Relaxed surfaces of PtAsS2Na (P21)

Miller indices refer to the conventional cell with roughly a = 5.8 Å, b = 5.8 Å, c = 6.6 Å, beta = 96.5°. A slab's termination, or an adsorbate's site, needn't be the most stable one. Unless it was free, the lattice is the bulk crystal's, which may come from another functional.

A (001) slab (4 As, 4 Na, 4 Pt and 8 S atoms), relaxed in r2SCAN+rVV10:
20
Lattice="5.7558 0 0 0 5.841 0 0 0 27.8188" pbc="T T F"
Na 0.403 1.882 7.906
S 3.252 1.919 7.989
As 3.53 2.219 10.13
S 5.027 5.103 10.102
Pt 5.713 1.421 10.701
Pt 2.839 4.434 10.686
S 2.144 0.748 11.238
As 0.657 3.656 11.245
S 0.296 3.965 13.375
Na 3.189 4.037 13.84
Na 0.311 1.053 13.979
S 3.173 1.125 14.444
As 3.535 1.434 16.574
S 5.022 4.342 16.58
Pt 5.717 0.656 17.133
Pt 2.835 3.669 17.118
As 0.652 2.87 17.689
S 2.149 5.828 17.717
S 0.374 3.171 19.83
Na 3.281 3.208 19.913

A (001) slab (4 As, 4 Na, 4 Pt and 8 S atoms), relaxed in r2SCAN+rVV10 with the first 10 atoms held:
20
Lattice="5.7558 0 0 0 5.841 0 0 0 25.7621" pbc="T T F"
S 5.056 5.101 10.621
As 3.563 2.202 10.671
Pt 0 1.403 11.218
Pt 2.878 4.437 11.236
S 2.178 0.74 11.833
As 0.685 3.639 11.783
S 0.3 3.97 13.929
Na 0.303 1.058 14.506
Na 3.181 4.032 14.467
S 3.178 1.12 15.044
Na 0.267 1.778 8.318
Na 2.977 4.755 8.293
S 3.141 1.841 8.541
S 0.114 4.665 8.476
As 3.546 1.441 17.181
S 5.038 4.353 17.27
Pt 5.75 0.657 17.665
Pt 2.858 3.67 17.702
As 0.686 2.854 18.194
S 2.165 5.829 18.269

A (001) slab (4 As, 4 Na, 4 Pt and 8 S atoms), relaxed in r2SCAN+rVV10 with the first 10 atoms held:
20
Lattice="5.7558 0 0 0 5.841 0 0 0 25.7621" pbc="T T F"
S 5.056 5.101 10.621
As 3.563 2.202 10.671
Pt 0 1.403 11.218
Pt 2.878 4.437 11.236
S 2.178 0.74 11.833
As 0.685 3.639 11.783
S 0.3 3.97 13.929
Na 0.303 1.058 14.506
Na 3.181 4.032 14.467
S 3.178 1.12 15.044
Na 0.261 1.805 8.307
Na 2.965 4.77 8.283
S 0.1 4.698 8.442
S 3.136 1.854 8.542
As 3.551 1.443 17.184
S 5.056 4.344 17.177
Pt 0.002 0.658 17.676
Pt 2.865 3.674 17.707
As 0.682 2.871 18.212
S 2.175 5.832 18.289

A (001) slab (6 As, 6 Na, 6 Pt and 12 S atoms), relaxed in r2SCAN+rVV10 with the first 14 atoms held:
30
Lattice="5.7558 0 0 0 5.841 0 0 0 34.3379" pbc="T T F"
S 0.3 3.97 13.352
Na 0.303 1.058 13.929
Na 3.181 4.032 13.89
S 3.178 1.12 14.467
As 3.563 1.451 16.613
S 5.056 4.35 16.563
Pt 0 0.652 17.159
Pt 2.878 3.686 17.178
As 0.685 2.888 17.725
S 2.178 5.83 17.775
S 0.3 3.219 19.871
Na 0.303 0.307 20.448
Na 3.181 3.281 20.409
S 3.178 0.369 20.986
Na 0.414 1.872 7.888
S 3.261 1.92 7.972
As 3.542 2.223 10.112
S 5.038 5.107 10.084
Pt 5.725 1.424 10.684
Pt 2.852 4.438 10.671
S 2.157 0.751 11.226
As 0.668 3.661 11.224
As 3.546 0.678 23.114
S 5.035 3.588 23.112
Pt 2.847 2.915 23.654
Pt 5.729 5.742 23.666
As 0.664 2.116 24.226
S 2.16 5.073 24.254
S 0.383 2.418 26.366
Na 3.291 2.467 26.45
